Relaxed structures: R-3m PtTe(0001) on R-3m MoB2(01-12)

6 cells of PtTe(0001) on 4 of MoB2(01-12), with [10-10] along [01-1-1]; the film is strained by +4.7% and +1.3% in the plane and −3.5% along its normal. The learned potential PET-MAD placed the film on the substrate, for up to three pairs of terminations. DFT then relaxed up to 6 Å on each side of the interface, with the rest of the substrate held and the rest of the film rigid, and the same atoms of each slab alone.

The interface (80 B, 40 Mo, 24 Pt and 24 Te atoms), relaxed in r2SCAN+rVV10:
168
Lattice="0 7.1818 0 -12.0379 0 0 0 0 38.4" pbc="T T F"
Mo -10.536 2.584 7.318
Mo -7.527 2.584 7.318
Mo -4.517 2.584 7.318
Mo -1.508 2.584 7.318
B -9.029 4.209 7.574
B -6.019 4.209 7.574
B -3.01 4.209 7.574
B 0 4.209 7.574
B -10.536 0.439 8.041
B -7.526 0.439 8.041
B -4.517 0.439 8.041
B -1.507 0.439 8.041
B -9.031 1.176 8.301
B -6.021 1.176 8.301
B -3.012 1.176 8.301
B -0.002 1.176 8.301
B -10.534 4.58 8.258
B -7.524 4.58 8.258
B -4.515 4.58 8.258
B -1.506 4.58 8.258
Mo -9.028 6.177 8.94
Mo -6.018 6.177 8.94
Mo -3.009 6.177 8.94
Mo 0.001 6.177 8.94
Mo -9.03 3.131 9.685
Mo -6.02 3.131 9.685
Mo -3.011 3.131 9.685
Mo -0.001 3.131 9.685
B -10.534 4.821 10.101
B -7.525 4.821 10.101
B -4.515 4.821 10.101
B -1.506 4.821 10.101
B -9.029 0.981 10.239
B -6.019 0.981 10.239
B -3.01 0.981 10.239
B 0 0.981 10.239
B -10.535 1.801 10.897
B -7.525 1.801 10.897
B -4.516 1.801 10.897
B -1.507 1.801 10.897
B -9.029 5.077 10.954
B -6.019 5.077 10.954
B -3.01 5.077 10.954
B 0 5.077 10.954
Mo -10.533 6.81 11.415
Mo -7.523 6.81 11.415
Mo -4.513 6.81 11.415
Mo -1.504 6.81 11.415
Mo -10.533 3.754 12.194
Mo -7.524 3.754 12.194
Mo -4.514 3.754 12.194
Mo -1.505 3.754 12.194
B -10.533 1.607 12.73
B -7.524 1.607 12.73
B -4.514 1.607 12.73
B -1.505 1.607 12.73
B -9.028 5.476 12.66
B -6.019 5.476 12.66
B -3.01 5.476 12.66
B 0 5.476 12.66
B -9.028 2.422 13.422
B -6.019 2.422 13.422
B -3.01 2.422 13.422
B 0 2.422 13.422
B -10.533 5.735 13.491
B -7.524 5.735 13.491
B -4.514 5.735 13.491
B -1.505 5.735 13.491
Mo -9.028 0.275 13.957
Mo -6.019 0.275 13.957
Mo -3.01 0.275 13.957
Mo 0 0.275 13.957
Mo -9.022 4.396 14.733
Mo -6.019 4.397 14.74
Mo -3.016 4.396 14.734
Mo 0 4.393 14.719
B 0 2.236 15.232
B -10.528 6.138 15.182
B -7.517 6.145 15.2
B -4.521 6.145 15.201
B -1.51 6.138 15.183
B -9.017 2.238 15.252
B -6.019 2.238 15.269
B -3.021 2.238 15.254
B -10.537 3.044 15.892
B -1.5 3.044 15.895
B -7.523 3.05 15.948
B -4.515 3.05 15.95
B -9.021 6.408 16.04
B -3.017 6.409 16.042
B 0 6.409 16.017
B -6.019 6.408 16.066
Mo -10.527 0.906 16.464
Mo -7.513 0.919 16.526
Mo -4.524 0.92 16.529
Mo -1.511 0.906 16.466
Mo -10.541 5.065 17.199
Mo -7.527 5.055 17.231
Mo -4.511 5.055 17.232
Mo -1.496 5.065 17.201
B -10.534 2.85 17.744
B -1.504 2.851 17.753
B 0.001 6.674 17.821
B -7.526 2.867 17.85
B -4.511 2.868 17.853
B -9.037 6.664 17.852
B -6.019 6.662 17.9
B -3.001 6.664 17.855
B -12.037 3.613 18.1
B -9.058 3.64 18.255
B -2.979 3.643 18.265
B -6.02 3.666 18.339
B -10.539 7.022 18.515
B -1.498 7.023 18.517
B -7.534 6.958 18.602
B -4.505 6.956 18.604
Mo -12.035 1.475 18.857
Mo -9.074 1.507 18.886
Mo -2.964 1.506 18.894
Mo -6.021 1.501 19.001
Te -9.916 3.666 20.709
Te -2.171 3.677 20.719
Te -6.038 3.756 20.792
Te -7.983 0.055 20.947
Te -4.094 0.058 20.944
Te -0.021 0.015 21.146
Pt -10.038 1.351 22.012
Pt -6.04 1.382 22.017
Pt -2.041 1.352 22.01
Pt -0.022 4.787 21.993
Pt -8.041 4.884 22.064
Pt -4.044 4.887 22.07
Pt -0.021 2.528 23.459
Pt -8.054 2.569 23.471
Pt -4.027 2.569 23.473
Pt -10.081 6.111 23.458
Pt -2.002 6.113 23.462
Pt -6.042 6.178 23.509
Te -8.105 0.202 24.661
Te -3.979 0.202 24.657
Te -10.079 3.77 24.656
Te -6.041 3.821 24.656
Te -2.001 3.77 24.656
Te -0.021 0.136 24.764
Te -10.052 1.431 27.327
Te -6.039 1.431 27.327
Te -2.027 1.431 27.327
Te -8.046 5.022 27.327
Te -4.033 5.022 27.327
Te -0.02 5.022 27.327
Pt -8.046 2.663 28.507
Pt -4.034 2.663 28.507
Pt -0.021 2.663 28.507
Pt -10.053 6.254 28.507
Pt -6.04 6.254 28.507
Pt -2.027 6.254 28.507
Pt -8.048 0.297 29.95
Pt -4.035 0.297 29.95
Pt -0.023 0.297 29.95
Pt -10.054 3.888 29.95
Pt -6.042 3.888 29.95
Pt -2.029 3.888 29.95
Te -10.055 1.531 31.093
Te -6.042 1.531 31.093
Te -2.03 1.531 31.093
Te -8.049 5.122 31.093
Te -4.036 5.122 31.093
Te -0.023 5.122 31.093

The strained slab of R-3m PtTe(0001) alone (24 Pt and 24 Te atoms), relaxed in r2SCAN+rVV10:
48
Lattice="0 7.1818 0 -12.0379 0 0 0 0 24" pbc="T T F"
Te -8.043 0.065 6.952
Te -4.03 0.065 6.952
Te -0.018 0.065 6.952
Te -10.049 3.656 6.952
Te -6.036 3.656 6.952
Te -2.024 3.656 6.952
Pt -10.049 1.305 8.12
Pt -6.036 1.305 8.12
Pt -2.024 1.305 8.12
Pt -8.043 4.896 8.12
Pt -4.03 4.896 8.12
Pt -0.018 4.896 8.12
Pt -8.043 2.514 9.536
Pt -4.03 2.514 9.536
Pt -0.017 2.514 9.536
Pt -10.049 6.105 9.536
Pt -6.036 6.105 9.536
Pt -2.024 6.105 9.536
Te -8.043 0.158 10.747
Te -4.03 0.158 10.747
Te -0.018 0.158 10.747
Te -10.049 3.749 10.747
Te -6.036 3.749 10.747
Te -2.024 3.749 10.747
Te -10.047 1.353 13.345
Te -6.035 1.353 13.345
Te -2.022 1.353 13.345
Te -8.041 4.944 13.345
Te -4.029 4.944 13.345
Te -0.016 4.944 13.345
Pt -8.042 2.585 14.525
Pt -4.029 2.585 14.525
Pt -0.017 2.585 14.525
Pt -10.048 6.176 14.525
Pt -6.035 6.176 14.525
Pt -2.023 6.176 14.525
Pt -8.043 0.219 15.968
Pt -4.031 0.219 15.968
Pt -0.018 0.219 15.968
Pt -10.05 3.81 15.968
Pt -6.037 3.81 15.968
Pt -2.025 3.81 15.968
Te -10.05 1.453 17.112
Te -6.038 1.453 17.112
Te -2.025 1.453 17.112
Te -8.044 5.043 17.112
Te -4.031 5.043 17.112
Te -0.019 5.043 17.112
